Relaxed structures from a DFT study of the aqueous cleavage of the Sn-O bond of Sn(OH)3-OSn(OH)3 (a cluster model of SnO2) by HF; 4 further explicit waters

They can include metastable forms and fragments. Learned potentials proposed many of the starting structures.

The reactants' complex (1 F, 15 H, 11 O and 2 Sn atoms, singlet), relaxed in B3LYP-D4 in a continuum of water:
29
pbc="F F F"
O 1.915 -0.084 -2.741
Sn 0.339 0.753 -1.797
O -0.186 1.831 -3.418
O 1.605 2.233 -0.831
O 0.744 -0.448 -0.086
Sn -0.398 -1.329 1.476
O -1.452 -2.011 3.052
O -1.437 -2.177 -0.077
O 1.015 -2.732 1.792
F 1.48 2.143 1.597
O -1.162 1.653 -0.726
O -1.774 0.36 1.322
O -0.992 -0.928 -2.256
O 0.677 0.121 2.729
H 1.565 2.198 0.225
H 0.363 1.594 -4.183
H 2.54 2.162 -1.086
H -2.263 -1.497 3.184
H -2.369 -2.331 0.143
H 1.68 -2.725 1.086
H 1.669 -0.337 0.19
H -1.919 1.88 -1.289
H -1.576 0.945 0.477
H 2.308 -0.791 -2.206
H -1.761 0.952 2.092
H -1.818 -0.676 -2.704
H -1.253 -1.458 -1.407
H 1.428 -0.271 3.205
H 1.032 0.973 2.238

The products' complex (1 F, 15 H, 11 O and 2 Sn atoms, singlet), relaxed in B3LYP-D4 in a continuum of water:
29
pbc="F F F"
O 1.958 -0.917 -0.492
Sn 0.452 -0.468 -1.999
O 0.453 1.492 -1.008
O 1.84 0.295 -3.245
O -1.003 -1.045 -0.513
Sn 0.153 0.424 2.709
O 1.945 0.319 1.711
O -0.344 1.878 1.403
O 1.1 0.704 4.443
F -1.646 0.609 3.63
O 0.596 -2.385 -2.617
O -0.37 -1.392 1.991
O -1.167 0.146 -3.067
O -2.941 0.676 -1.091
H -1.81 -0.455 -0.525
H 1.313 1.943 -1.059
H 2.733 0.016 -2.987
H 2.665 -0.001 2.276
H 1.944 -0.416 0.422
H 0.46 0.807 5.166
H -0.725 -1.2 0.45
H -0.091 -2.933 -2.208
H -2.461 0.626 -1.957
H 2.027 -1.867 -0.3
H -1.173 -1.728 2.423
H -0.92 0.826 -3.713
H -1.278 2.132 1.471
H -3.818 0.3 -1.259
H 0.108 1.615 -0.053

An intermediate (1 F, 15 H, 11 O and 2 Sn atoms, singlet), relaxed in B3LYP-D4 in a continuum of water:
29
pbc="F F F"
O -1.635 0.196 -2.943
Sn 0.117 0.174 -1.94
O 0.182 -2.018 -1.933
O 1.186 0.396 -3.638
O -0.949 -0.045 -0.11
Sn -0.645 0.577 1.906
O 1.526 0.379 1.617
O -0.434 2.425 1.025
O -0.194 1.164 3.794
F -2.639 0.82 2.091
O 0.072 2.303 -1.449
O -0.736 -1.433 2.27
O 1.845 0.043 -0.858
O 0.449 -2.992 0.445
H 1.39 -3.05 0.669
H -0.595 -2.438 -2.339
H 0.599 0.528 -4.399
H 1.897 -0.386 2.089
H 1.736 0.241 0.612
H -1.004 1.374 4.285
H -1.509 -0.838 -0.132
H -0.129 2.439 -0.436
H -0.594 2.808 -1.945
H -2.387 0.216 -2.33
H -0.575 -1.632 3.205
H 2.554 0.573 -1.254
H 0.151 3.003 1.538
H 0.041 -2.411 1.151
H 0.28 -2.416 -0.992

An intermediate (1 F, 15 H, 11 O and 2 Sn atoms, singlet), relaxed in B3LYP-D4 in a continuum of water:
29
pbc="F F F"
O 2.142 -0.86 -0.761
Sn 0.607 -0.311 -1.997
O 0.855 1.647 -1.059
O 1.68 0.241 -3.607
O -0.674 -0.746 0.197
Sn -0.204 0.154 2.277
O 1.85 0.048 1.579
O -0.259 1.887 1.197
O 0.354 0.949 4.044
F -2.199 0.197 2.566
O 0.092 -2.238 -2.308
O 0.003 -1.772 2.823
O -1.186 0.402 -2.63
O -2.983 -0.189 -0.763
H -1.648 -0.547 -0.063
H 1.787 1.889 -0.924
H 2.61 -0.018 -3.506
H 2.441 -0.425 2.188
H 1.994 -0.357 0.634
H 0.389 1.917 3.989
H -0.619 -1.716 0.282
H -0.687 -2.295 -2.884
H -2.477 0.127 -1.562
H 2.248 -1.825 -0.75
H -0.804 -2.09 3.259
H -1.134 1.358 -2.795
H -1.172 2.203 1.093
H -3.388 0.602 -0.375
H 0.384 1.769 -0.142
